Relaxed structures from a DFT study of these cases:
- (benzene)(1,3-cyclohexadiene)ruthenium adsorbed on Cu2O(100) with 5.6 bridging OH per nm² (a model of copper's native oxide)
- the reaction O-H* + Ru(C6H6)(chd) → O-Ru(C6H6)(chd·H)* (Ru(C6H6)(chd) = (benzene)(1,3-cyclohexadiene)ruthenium) on Cu2O(100) with 5.6 bridging OH per nm² (a model of copper's native oxide)
- the reaction Ru(C6H6)(chd) → C12H13Ru* + H* (by C-H scission, and then H2O leaves to the gas, taking the surface's OH with it; Ru(C6H6)(chd) = (benzene)(1,3-cyclohexadiene)ruthenium) on Cu2O(100) with 5.6 bridging OH per nm² (a model of copper's native oxide)
- the reaction O-H* + Ru(C6H6)(chd) → O-Ru(chd)(C6H6·H)* (Ru(C6H6)(chd) = (benzene)(1,3-cyclohexadiene)ruthenium) on Cu2O(100) with 5.6 bridging OH per nm² (a model of copper's native oxide)
- the reaction Ru(C6H6)(chd) → Ru(C6H6)* + chd (Ru(C6H6)(chd) = (benzene)(1,3-cyclohexadiene)ruthenium) on Cu2O(100) with 5.6 bridging OH per nm² (a model of copper's native oxide)

They can include metastable forms and reference structures, such as a clean host or a free molecule. Learned potentials proposed many of the starting structures, and made any amorphous part.

A slab (C12Cu64H30O40Ru), relaxed in r2SCAN+rVV10 with the first 56 atoms held:
147
Lattice="11.9648 0 0 0 11.9648 0 0 0 30" pbc="T T F"
H 2.984 0.804 6.008
H 8.967 0.816 6.012
H 5.975 3.802 6.002
H 11.955 3.81 6.005
H 2.991 6.791 6.003
H 8.97 6.787 6
H 5.982 9.79 6.003
H 11.963 9.783 6.015
O 5.976 2.989 6.521
O 11.957 2.994 6.521
O 2.989 5.976 6.522
O 8.971 5.975 6.521
O 5.98 8.975 6.521
O 11.962 8.967 6.53
O 2.984 11.954 6.526
O 8.966 11.963 6.525
Cu 1.565 0.014 7.71
Cu 4.402 0.014 7.711
Cu 7.549 0.019 7.712
Cu 10.384 0.017 7.71
Cu 1.411 3.013 7.706
Cu 4.558 3.011 7.706
Cu 7.394 3.013 7.707
Cu 10.54 3.014 7.707
Cu 1.57 6.001 7.707
Cu 4.406 5.999 7.709
Cu 7.552 5.999 7.706
Cu 10.388 6.001 7.708
Cu 1.416 8.988 7.714
Cu 4.563 8.997 7.707
Cu 7.397 8.995 7.708
Cu 10.542 8.988 7.713
O 5.975 0.001 8.656
O 2.984 2.989 8.651
O 8.967 2.991 8.653
O 5.98 5.982 8.652
O 11.962 5.983 8.652
O 2.992 8.972 8.655
O 8.968 8.971 8.656
O 11.957 11.963 8.655
Cu 2.983 1.487 9.713
Cu 5.978 1.505 9.71
Cu 8.969 1.488 9.714
Cu 11.959 1.503 9.708
Cu 2.985 4.491 9.708
Cu 5.98 4.481 9.716
Cu 8.97 4.493 9.71
Cu 11.96 4.482 9.714
Cu 2.989 7.469 9.715
Cu 5.978 7.486 9.708
Cu 8.969 7.469 9.718
Cu 11.961 7.485 9.71
Cu 2.986 10.476 9.71
Cu 5.977 10.463 9.717
Cu 8.969 10.476 9.71
Cu 11.958 10.46 9.715
O 0.009 2.989 10.782
O 5.968 2.992 10.792
O 2.991 5.976 10.795
O 9.009 5.978 10.787
O 0.002 8.968 10.793
O 6.008 8.971 10.791
O 2.926 11.962 10.791
O 8.96 11.963 10.789
Cu 4.431 0.013 11.842
Cu 7.446 0.01 11.835
Cu 7.474 2.986 11.85
Cu 4.513 5.99 11.838
Cu 4.503 8.98 11.847
Cu 1.479 2.983 11.88
Cu 4.474 2.981 11.867
Cu 10.489 2.964 11.855
Cu 1.512 5.979 11.893
Cu 7.515 5.999 11.854
Cu 10.497 5.987 11.87
Cu 1.489 8.95 11.871
Cu 7.503 8.979 11.868
Cu 10.506 8.99 11.905
Cu 1.444 11.945 11.884
Cu 10.425 11.929 11.898
O 5.939 0.038 12.889
O 8.986 2.947 12.9
O 2.976 2.966 12.939
O 6.016 6.023 12.911
O 3.005 8.972 12.913
O 8.999 9.014 12.946
O 0.013 5.982 12.959
O 11.918 11.897 12.966
Cu 6.018 4.437 13.845
Cu 3.153 7.395 13.842
Cu 8.986 7.376 13.792
Cu 5.9 10.431 13.842
Cu 8.739 10.609 13.834
Cu 2.995 1.4 13.894
Cu 8.822 1.413 13.888
Cu 11.923 1.514 13.892
Cu 5.962 1.606 13.851
Cu 11.904 4.376 13.855
Cu 3.149 4.542 13.856
Cu 8.992 4.512 13.853
Cu 5.973 7.598 13.867
Cu 0.208 10.329 13.892
Cu 3.032 10.551 13.861
Cu 0.114 7.502 14.004
O 5.952 3.025 15.04
O 11.836 2.954 15.041
O 3.27 5.973 15.015
O 8.884 5.954 14.977
O 5.784 9.022 15.037
O 8.525 0.025 15.062
O 2.98 11.946 15.078
O 0.447 8.962 15.151
H 4.134 5.971 15.448
H 1.381 8.931 15.403
H 10.204 9.732 15.539
H 0.638 2.969 15.627
H 6.758 3.005 15.57
H 9.66 6.054 15.562
H 3.791 11.952 15.601
H 6.502 9.093 15.679
H 9.2 11.931 15.748
H 1.121 5.494 15.937
H 8.229 8.239 15.933
C 9.995 9.329 16.531
Ru 11.347 7.646 16.695
H 10.744 4.875 16.814
C 0.676 5.977 16.8
C 8.783 8.637 16.779
H 2.148 7.527 16.959
C 11.344 5.642 17.298
C 1.264 7.114 17.45
H 11.659 10.323 17.524
C 10.765 9.724 17.667
C 8.258 8.527 18.058
H 7.312 8.02 18.208
C 10.896 6.459 18.385
H 9.853 6.36 18.677
C 1.242 7.253 18.955
C 10.197 9.634 18.953
C 8.951 9.066 19.147
H 1.394 8.307 19.209
H 2.085 6.706 19.397
C 11.865 6.753 19.517
H 10.747 10.033 19.797
H 0.045 5.846 20.117
H 8.526 9.017 20.142
H 11.428 7.498 20.185

A slab (C12Cu64H28O39Ru), relaxed in r2SCAN+rVV10 with the first 56 atoms held:
144
Lattice="11.9648 0 0 0 11.9648 0 0 0 30" pbc="T T F"
H 2.984 0.804 6.008
H 8.967 0.816 6.012
H 5.975 3.802 6.002
H 11.955 3.81 6.005
H 2.991 6.791 6.003
H 8.97 6.787 6
H -0.001 9.783 6.015
H 5.982 9.79 6.003
O 5.976 2.989 6.521
O 11.957 2.994 6.521
O 2.989 5.976 6.522
O 8.971 5.975 6.521
O 5.98 8.975 6.521
O 11.962 8.967 6.53
O 2.984 11.954 6.526
O 8.966 11.963 6.525
Cu 1.565 0.014 7.71
Cu 4.402 0.014 7.711
Cu 7.549 0.019 7.712
Cu 10.384 0.017 7.71
Cu 1.411 3.013 7.706
Cu 4.558 3.011 7.706
Cu 7.394 3.013 7.707
Cu 10.54 3.014 7.707
Cu 1.57 6.001 7.706
Cu 4.406 5.999 7.708
Cu 7.552 5.999 7.706
Cu 10.388 6.001 7.708
Cu 1.416 8.988 7.714
Cu 4.563 8.997 7.706
Cu 7.397 8.995 7.708
Cu 10.542 8.988 7.713
O 5.975 0.001 8.656
O 2.984 2.988 8.651
O 8.967 2.99 8.653
O 5.98 5.982 8.652
O 11.962 5.983 8.652
O 2.992 8.972 8.655
O 8.968 8.971 8.656
O 11.957 11.963 8.655
Cu 2.983 1.487 9.714
Cu 5.978 1.505 9.71
Cu 8.969 1.488 9.714
Cu 11.958 1.503 9.708
Cu 2.985 4.491 9.708
Cu 5.98 4.481 9.716
Cu 8.97 4.493 9.71
Cu 11.96 4.482 9.714
Cu 2.989 7.469 9.715
Cu 5.978 7.486 9.708
Cu 8.969 7.469 9.718
Cu 11.961 7.485 9.71
Cu 2.986 10.476 9.71
Cu 5.977 10.464 9.717
Cu 8.969 10.476 9.71
Cu 11.958 10.46 9.715
O 6.038 2.991 10.793
O 11.958 2.99 10.783
O 2.947 5.977 10.793
O 9.02 5.972 10.795
O 0.013 8.973 10.789
O 5.892 8.97 10.778
O 2.926 11.962 10.794
O 9.037 11.963 10.793
Cu 4.462 0.009 11.811
Cu 1.511 2.994 11.814
Cu 4.521 2.997 11.834
Cu 7.506 5.947 11.839
Cu 4.46 5.961 11.844
Cu 7.411 8.936 11.798
Cu 10.455 8.967 11.823
Cu 7.505 11.955 11.809
Cu 10.504 2.943 11.9
Cu 7.534 2.96 11.876
Cu 10.503 6.034 11.892
Cu 1.48 6.063 11.908
Cu 1.474 8.994 11.908
Cu 4.419 8.968 11.879
Cu 1.471 11.891 11.927
Cu 10.497 11.907 11.921
O 5.988 -0.001 12.844
O 8.92 8.896 12.832
O 3.005 3.011 12.873
O 5.988 5.943 12.877
O 9.02 2.905 12.978
O 0.001 6.178 13.004
O 2.955 8.989 12.993
O 11.962 11.829 13.036
Cu 0.21 1.532 13.781
Cu 3.158 1.452 13.834
Cu 6.029 1.568 13.811
Cu 6.023 4.381 13.843
Cu 0.158 4.551 13.829
Cu 8.903 7.312 13.778
Cu 5.989 7.517 13.826
Cu 11.864 7.871 13.823
Cu 5.988 10.377 13.788
Cu 8.792 10.478 13.762
Cu 8.871 1.318 13.898
Cu 9.017 4.497 13.889
Cu 3.051 4.566 13.853
Cu 3.092 7.393 13.891
Cu 3.207 10.58 13.873
Cu 11.772 10.261 14.05
O 0.452 3.038 14.831
O 3.344 0.049 15.028
O 6.024 2.964 15.032
O 8.952 5.944 15.036
O 5.955 8.957 14.989
O 8.657 11.827 15.02
O 3.095 5.966 15.06
H 4.225 0.079 15.422
H 6.852 2.962 15.529
H 9.781 6.018 15.527
C 11.741 8.943 15.464
H 6.759 8.972 15.522
H 3.925 5.942 15.553
H 9.405 11.682 15.62
H 11.917 2.99 15.653
H 9.563 8.849 15.669
H 10.921 0.96 15.805
H 1.92 9.192 15.778
H 1.399 0.438 16.149
C 10.509 8.819 16.206
C 0.969 8.99 16.265
C 11.31 0.611 16.763
C 0.733 0.368 17.005
Ru 11.576 10.494 17.218
C 10.488 8.577 17.6
C 0.966 8.795 17.668
C 10.447 0.24 17.834
H 9.366 0.293 17.758
H 9.544 8.462 18.119
H 1.891 8.832 18.227
C 1.354 0.775 18.324
H 1.558 1.854 18.319
C 11.699 8.583 18.33
H 2.326 0.284 18.419
C 11.152 11.669 18.961
H 11.678 8.475 19.407
C 0.431 0.39 19.487
H 10.537 11.189 19.721
H 0.146 1.272 20.075
H 0.942 11.68 20.178
